Relaxed structures from a DFT study of interstitial O near the interface of amorphous Al2O3 on amorphous InGaZn4O7

They can include metastable forms and reference structures, such as a clean host or a free molecule. Learned potentials proposed many of the starting structures, and made any amorphous part.

A periodic cell (Al104Ga22In22O311Zn88, charge +1, net moment 1 μB), relaxed in HSE06:
547
Lattice="11 11 0 -11 11 0 0 0 25.5228" pbc="T T T"
Zn 3.571 4.395 0.037
O 2.181 11.314 0
Al -7.372 12.357 0.023
Al 3.621 12.34 0.071
Zn 3.584 15.398 0.054
Zn 0.568 1.35 0.182
O -2.435 7.768 0.171
Zn 0.562 12.349 0.177
O -5.485 14.871 0.152
O 5.534 14.905 0.184
O -2.453 18.773 0.165
Al -0.304 4.601 0.323
Al -0.316 15.592 0.326
Zn 2.232 17.969 0.348
Zn 2.24 6.981 0.36
Zn -0.482 7.917 0.411
Zn -5.907 8.645 0.363
Zn 5.084 8.638 0.416
Zn -0.486 18.905 0.411
Ga -4.342 11.511 0.478
Ga 6.634 11.52 0.514
O -3.995 9.74 0.567
O 6.998 9.752 0.595
In -3.425 5.833 0.669
In -3.419 16.836 0.675
O -7.794 8.837 0.767
O 3.19 8.843 0.777
O 3.003 5.619 1.421
O -4.982 7.211 1.417
Zn -2.372 13.31 1.403
Zn 8.627 13.305 1.418
O 3 16.622 1.425
O 6.024 7.212 1.455
O -7.037 12.87 1.683
O 3.972 12.86 1.719
O -0.558 1.562 1.821
O -0.558 12.565 1.825
O -3.221 3.99 2.066
O -0.123 4.489 2.106
O 0.865 7.611 2.083
In -3.251 8.464 2.107
In 7.752 8.461 2.123
O -4.114 12.371 2.088
O 6.877 12.375 2.118
O -3.226 14.998 2.057
O -0.131 15.487 2.109
O 0.87 18.597 2.073
In -5.276 14.195 2.253
In 5.729 14.208 2.281
Zn -6.531 6.53 2.374
Zn 4.461 6.524 2.387
Zn 1.366 5.712 2.565
O -2.333 6.602 2.557
Zn -8.639 8.896 2.606
Zn 2.355 8.909 2.618
Zn 1.367 16.703 2.571
O -2.305 17.604 2.554
Zn -0.277 10.915 2.814
Zn 10.724 10.904 2.795
O -1.464 9.374 2.953
O -9.313 10.688 3.029
Ga -7.938 11.961 3.033
O -1.461 20.367 2.954
Zn 0.344 2.805 3.144
O 1.684 10.693 3.062
Ga 3.061 11.964 3.072
Zn 0.343 13.809 3.155
O -6.114 15.874 3.304
O 4.875 15.886 3.318
Zn -0.514 7.699 3.525
Zn -0.511 18.689 3.512
In -2.059 4.833 3.638
O -7.205 7.913 3.619
O 3.797 7.922 3.619
O -4.043 9.574 3.644
In -2.053 15.833 3.64
O 6.963 9.582 3.653
O 2.188 2.453 3.783
O -6.579 11.01 3.81
Zn -4.665 11.633 3.827
O 2.184 13.457 3.806
O 4.414 11.015 3.856
Zn 6.322 11.646 3.861
O 1.963 5.468 4.436
Zn -5.731 8.96 4.436
Zn 5.279 8.957 4.445
O -5.454 13.528 4.359
O 5.548 13.545 4.376
O 1.951 16.465 4.45
In 3.445 3.867 4.619
Ga -2.354 9.998 4.602
Ga 8.652 10.005 4.605
In 3.438 14.872 4.641
O -0.785 3.401 4.679
O -0.778 14.418 4.686
Zn -5.245 5.731 4.848
O -0.725 11.158 4.801
O 10.282 11.16 4.784
Zn -5.233 16.724 4.834
O 0.939 19.377 4.826
O 0.928 8.38 4.851
O -1.034 6.307 5.021
O -1.04 17.319 5.045
Zn 2.614 7.316 5.076
Zn 2.619 18.303 5.079
Zn -9.969 10.327 5.191
Zn 1.021 10.326 5.223
O -3.419 5.022 5.282
O -3.414 16.017 5.28
O -3.335 11.406 5.362
O 7.681 11.422 5.364
O -4.645 7.379 5.573
O 6.359 7.37 5.569
In 0.391 4.838 5.727
Zn -6.701 11.537 5.676
Zn 4.277 11.493 5.736
O -2.069 8.622 5.794
In 0.382 15.848 5.759
O -2.069 19.635 5.81
Ga -2.871 6.856 5.912
Zn 9.422 12.557 5.918
Ga -2.868 17.863 5.932
Zn -1.578 12.529 5.951
O -6.356 15.64 6.073
O 4.641 15.644 6.094
O -5.984 9.743 6.205
O 5.069 9.741 6.215
O 2.423 11.25 6.215
O -8.556 11.267 6.156
In -4.539 14.224 6.171
In 6.449 14.227 6.189
In -0.241 7.936 6.584
In -0.231 18.953 6.561
O 1.809 3.6 6.668
O 1.805 14.61 6.693
O 3.253 7.723 6.848
Zn -4.388 10.781 6.9
Zn 6.639 10.788 6.909
O 3.253 18.694 6.859
Zn 1.531 1.679 6.991
O -5.602 12.455 7.019
O 5.394 12.455 7.042
Zn 1.523 12.682 7.042
O -2.799 13.469 7.138
O 8.198 13.466 7.147
Zn -5.64 8.126 7.239
Zn 5.346 8.119 7.231
Zn -8.122 9.608 7.335
O 0.561 6.16 7.421
Zn 2.807 9.595 7.432
O 0.806 20.492 7.407
O 0.762 9.477 7.461
O 0.534 17.193 7.456
O -0.281 1.484 7.574
O -0.29 12.478 7.612
O -2.269 6.877 7.732
O -2.298 17.89 7.765
Zn 4.678 5.108 7.96
Zn 4.675 16.122 7.98
Zn 2.328 6.791 8.235
O -4.755 15.029 8.182
O 6.244 15.033 8.203
Zn 2.307 17.827 8.271
O -4.235 9.596 8.417
O 6.784 9.619 8.435
Zn -1.285 2.856 8.542
Ga 1.967 3.834 8.521
O -5.396 6.745 8.55
O 5.593 6.743 8.546
Zn -1.299 13.875 8.548
Ga 1.97 14.863 8.544
Zn 0.05 10.823 8.638
Zn -6.758 12.184 8.556
Zn 4.243 12.199 8.59
Zn 0.066 21.822 8.557
Zn -3.687 5.609 8.833
Zn -4.008 13.36 8.795
Zn 7.003 13.357 8.797
Zn -3.709 16.616 8.838
O -7.124 10.289 8.886
O 3.841 10.311 8.937
O -8.424 13.127 8.887
O 2.569 13.148 8.911
Zn -0.752 5.709 8.956
Zn -0.799 16.761 8.995
O 3.115 5.115 9.114
In -2.656 8.488 9.13
O 3.108 16.159 9.139
In 8.328 8.492 9.189
O 0.401 3.999 9.432
O -2.208 4.446 9.355
O 0.384 15.05 9.413
O -2.231 15.465 9.365
O -1.488 10.106 9.68
O 9.565 10.113 9.666
O 2.363 7.718 9.867
O -5.318 12.373 9.922
O 5.709 12.388 9.944
O 2.206 18.783 9.898
Zn 5.672 10.207 10.043
Zn -5.274 10.217 10.062
O -2.442 13.023 10.064
O 8.594 13.012 10.085
O -9.763 10.981 10.174
O -0.549 7.104 10.276
O 1.177 10.952 10.251
O -3.448 7.074 10.415
Zn -5.44 7.246 10.415
Zn 5.501 7.262 10.405
O -0.692 18.147 10.394
O -3.499 18.095 10.468
In -8.111 9.602 10.617
In 2.838 9.599 10.697
Ga 8.572 11.326 10.762
Ga -2.429 11.351 10.802
In -8.824 12.704 10.969
In 2.15 12.678 10.978
Ga -2.565 3.657 11.112
Ga 1.091 7.235 11.067
Ga -2.583 14.641 11.116
Ga 0.982 18.273 11.133
Zn 3.451 5.085 11.204
O -6.242 8.817 11.219
O 4.748 8.835 11.246
Zn 3.464 16.106 11.249
O 7.224 10.26 11.257
O -4.407 14.835 11.343
Zn -0.077 21.124 11.301
Zn 0.392 4.356 11.407
Zn -0.211 9.954 11.396
O -3.817 10.364 11.354
Ga -5.6 13.418 11.393
Ga 5.413 13.463 11.395
O 6.622 14.876 11.366
Zn 0.416 15.378 11.373
O -7.295 14.158 11.505
O 3.716 14.18 11.509
Zn -2.015 6.939 11.739
O -7.552 11.266 11.807
O 3.474 11.305 11.825
Zn -2.146 17.886 11.848
O -1.405 4.908 11.866
O 4.913 6.112 11.94
O -1.387 15.867 11.852
O -6.049 6.131 11.964
O 1.192 8.787 12.041
O 0.662 2.563 12.121
O 1.694 5.733 12.053
O 0.732 13.641 12.144
O 1.684 16.78 12.056
O 0.969 19.802 12.133
O 9.701 11.253 12.222
O -1.21 11.407 12.154
O -1.601 8.64 12.652
Zn -4.515 5.284 12.784
Zn -4.612 16.202 12.768
O -2.532 2.57 12.884
O -2.554 13.586 12.9
Zn -6.267 7.849 12.983
Zn 4.721 7.821 12.978
Zn -3.246 9.598 13.033
Zn 7.637 9.677 13.004
Ga -0.843 1.858 13.097
O -5.403 12.576 13.128
O 5.643 12.602 13.121
Ga -0.81 12.946 13.119
Al -6.927 11.505 13.41
Al 4.107 11.54 13.421
O -2.022 19.323 13.407
O -2.993 6.231 13.621
O -3.05 17.025 13.597
Zn 0.007 8.547 13.689
Zn -1.328 5.267 13.817
Zn -1.311 16.192 13.792
Zn -0.12 19.57 13.765
O 3.004 7.519 13.882
O 2.991 18.548 13.86
Al 2.013 6.053 14.036
Al 2.009 17.076 14.022
O -4.653 8.342 14.098
O 6.288 8.347 14.088
Ga -3.905 13.352 14.115
Ga 7.124 13.378 14.126
Zn 1.569 13.688 14.129
Zn -6.74 14.209 14.07
Zn 4.325 14.269 14.053
Zn 1.489 2.686 14.175
O -7.893 12.642 14.224
O 2.745 15.446 14.214
O 2.703 4.413 14.251
O 0.243 6.648 14.261
O -6.792 9.978 14.347
O 3.204 12.689 14.285
O -4.861 14.985 14.331
O 6.212 15.04 14.333
O 0.22 17.635 14.27
O 0.118 1.2 14.448
O -0.421 3.738 14.414
O 4.196 10.005 14.356
O 0.232 12.198 14.374
O -0.446 14.656 14.404
O -3.787 10.665 14.624
O 7.169 10.676 14.617
Al -3.275 18.417 14.708
O 1.217 9.592 14.825
Al 2.84 8.916 14.931
O 1.204 20.601 14.867
Al -3.431 7.323 14.969
Al -8.169 8.913 14.952
Al -5.216 9.77 15.251
Al 5.761 9.766 15.253
Al 0.37 10.978 15.537
Al -10.684 10.952 15.586
O -1.975 7.863 15.831
O -3.201 12.91 15.794
O 7.835 12.867 15.779
O 9.664 10.279 15.944
O 4.357 5.664 16.001
O 1.862 6.025 16.029
O -1.287 10.458 15.994
Al 8.113 11.147 16.002
Al -2.884 11.199 16.016
Al -5.091 15.784 15.997
Al 5.92 15.769 16.049
O 4.376 16.692 16.002
O 1.876 17.002 16.002
Al -0.235 3.792 16.133
Al 0.218 6.715 16.081
O -6.455 14.21 16.147
O 4.619 14.25 16.149
Al -0.222 14.738 16.122
Al 3 15.434 16.127
O -4.149 17.417 16.054
Al 0.244 17.651 16.093
O -2.03 18.584 16.138
Al 2.989 4.387 16.162
O -4.157 6.368 16.235
O 1.531 14.254 16.234
O 1.49 3.243 16.281
O -0.888 5.439 16.602
O -7.829 8.404 16.594
O 3.164 8.414 16.579
O -5.678 11.166 16.551
O 5.36 11.185 16.563
O -0.886 16.37 16.551
O -4.682 8.887 16.695
O 6.352 8.942 16.698
O -3.516 15.271 16.939
O -3.586 4.15 16.966
Al -1.281 8.976 16.968
O 1.003 11.501 17.005
Al -2.636 16.855 17.001
Al -1.271 19.894 17.047
O 0.323 8.211 17.067
O -10.178 11.53 17.086
Al -6.166 12.776 17.122
Al 4.894 12.802 17.104
O 0.337 19.147 17.088
O -1.144 2.888 17.262
Al 3.416 6.509 17.325
O -1.069 13.785 17.257
Al 1.727 12.959 17.445
Al 3.515 17.477 17.4
Al 1.583 1.974 17.54
Al -2.462 5.382 17.537
Al 7.991 13.537 17.527
Al -2.99 13.643 17.499
O -3.293 10.966 17.739
Al -4.59 7.455 17.794
Al 6.349 7.528 17.771
Al 1.914 8.68 17.826
O 7.76 11.012 17.751
Al 1.926 19.627 17.844
O 3.07 4.725 17.942
O -7.742 12.505 17.927
O 3.361 12.513 17.926
O 3.095 15.708 17.919
Al -4.948 10.231 17.97
Al 6.098 10.284 17.99
O 6.202 13.34 18.215
O -4.824 13.408 18.166
O -5.978 6.549 18.436
O 4.932 6.656 18.364
O -3.303 17.584 18.5
O -3.225 6.609 18.573
O 2.355 7.194 18.599
O 2.419 18.168 18.631
O -1.53 9.425 18.669
O -1.503 20.436 18.707
O -8.801 10.016 18.848
O 2.24 10.05 18.843
O 1.078 2.931 18.932
O 1.222 13.833 18.884
Al -0.809 3.088 19.117
O -1.84 4.585 19.095
O -5.044 8.821 19.078
O 6.025 8.847 19.074
O -2.21 12.899 19.058
O 8.8 12.902 19.103
Al -0.597 13.769 19.09
O -1.333 15.541 19.102
Al -2.111 11.126 19.218
Al -7.688 11.328 19.249
Al 8.957 11.147 19.268
O -5.92 11.158 19.302
Al 3.357 11.355 19.264
O 5.111 11.131 19.365
Al 2.457 4.17 19.474
Al 2.552 15.143 19.466
Al -5.321 14.113 19.686
Al 5.777 14.093 19.733
Al 5.027 5.956 19.968
O -4.728 15.739 20.002
O -4.536 4.696 20.06
O 1.085 5.29 20.062
Al -5.798 5.932 20.081
Al -0.995 8.522 20.068
O -7.109 14.091 20.102
O 3.977 14.095 20.107
O -2.212 15.456 20.057
O 1.177 16.223 20.074
Al -1.014 19.526 20.117
Al -2.813 5.639 20.151
O 0.736 8.44 20.165
O -0.334 11.263 20.194
O 0.709 19.372 20.172
Al 1.993 6.95 20.31
O 10.682 11.245 20.284
Al -3.263 16.966 20.281
Al 2.046 17.916 20.338
Al -9.816 10.117 20.445
Al 1.172 10.18 20.382
O -1.655 7.008 20.466
O -1.89 18.118 20.491
O 3.483 5.578 20.611
Al -5.96 8.64 20.577
Al 5.1 8.639 20.556
O -3.261 10.819 20.555
O 7.775 10.802 20.587
O 3.588 16.57 20.645
O -8.551 11.399 20.791
Al -4.91 11.363 20.846
O 2.443 11.437 20.788
O 3.377 8.304 20.94
Al 6.126 11.342 20.905
O -0.301 13.87 20.917
O -0.481 3.032 20.954
O -7.689 8.326 20.976
O 5.977 7.082 21.051
O -5.109 13.09 21.112
O -5.14 7.161 21.192
O 5.936 13.073 21.164
Al 0.544 4.372 21.432
Al 0.602 15.279 21.419
O -1.497 9.206 21.64
O -5.705 10 21.648
Al -0.256 1.431 21.676
O 5.338 9.948 21.684
Al -0.19 12.309 21.729
O -1.435 20.227 21.705
Al -6.74 13.635 21.837
Al 4.28 13.64 21.855
O 2.162 3.78 22.043
O -2.625 5.56 22.02
O 1.833 6.665 22.122
O 2.227 14.735 22.07
O 1.839 17.623 22.135
Al -1.969 7.306 22.186
Al -2.617 10.498 22.226
O -2.786 16.72 22.178
O 0.864 10.197 22.324
Al 8.411 10.49 22.268
Al -2.009 18.371 22.251
O -10.027 10.064 22.375
Al 3.272 5.329 22.489
O -1.75 12.117 22.525
O 9.238 12.137 22.542
Al 3.292 16.328 22.515
Al -8.643 11.32 22.582
Al 2.368 11.337 22.579
Al -8.021 8.065 22.745
Al 3.003 8.062 22.711
O 3.991 12.139 22.755
O -7.037 12.156 22.764
O -6.293 15.089 22.805
O 4.729 15.083 22.833
O 1.073 1.618 22.928
O -0.263 15.824 22.885
O -0.222 4.842 22.967
O -3.363 7.933 23.009
O 7.579 8.081 22.989
O 6.839 11.326 23.009
O -4.166 11.354 22.976
O 1.11 12.616 23.005
O 4.254 6.827 23.057
Al -5.02 7.216 23.083
Al 5.997 7.228 23.114
O -6.784 6.825 23.164
Al -2.05 4.606 23.347
O -0.552 7.519 23.257
Al -2.071 15.641 23.326
O -0.572 18.506 23.289
Al -0.406 9.335 23.356
O 3.226 9.857 23.445
Al -5.928 10.574 23.376
Al 5.065 10.559 23.397
O -3.447 14.409 23.376
O 7.562 14.394 23.408
Al -0.369 20.328 23.391
O -7.727 9.847 23.483
Al -3.09 12.687 23.527
Al 0.829 6.379 23.642
Al 7.9 12.675 23.555
Al 0.81 17.352 23.631
Al 1.647 3.273 23.764
Al 1.685 14.256 23.796
O -2.053 9.955 23.891
O 8.981 9.973 23.94
Al -4.964 15.237 23.997
Al 6.051 15.226 24.017
O 2.294 5.113 24.076
O -5.237 8.875 24.08
O 5.706 8.868 24.131
O 2.274 16.086 24.088
O -4.454 5.887 24.217
O 1.977 7.87 24.198
O 1.935 18.871 24.204
O -4.51 16.912 24.269
Al -3.304 8.889 24.551
Al 7.689 8.942 24.586
O -7.987 13.745 24.754
O 3.046 13.735 24.789
O 0.307 9.538 25.048
Al -8.868 9.573 24.997
Al 2.123 9.572 24.993
O 0.395 3.177 25.084
O -1.921 4.76 25.126
O -5.944 11.421 25.069
O 5.04 11.41 25.09
O 0.404 14.18 25.092
O -1.928 15.757 25.113
O 0.313 20.541 25.095
O -2.978 12.498 25.251
O 8 12.492 25.278
O 0.354 6.169 25.407
O 0.338 17.153 25.397
O -8.814 11.327 25.485
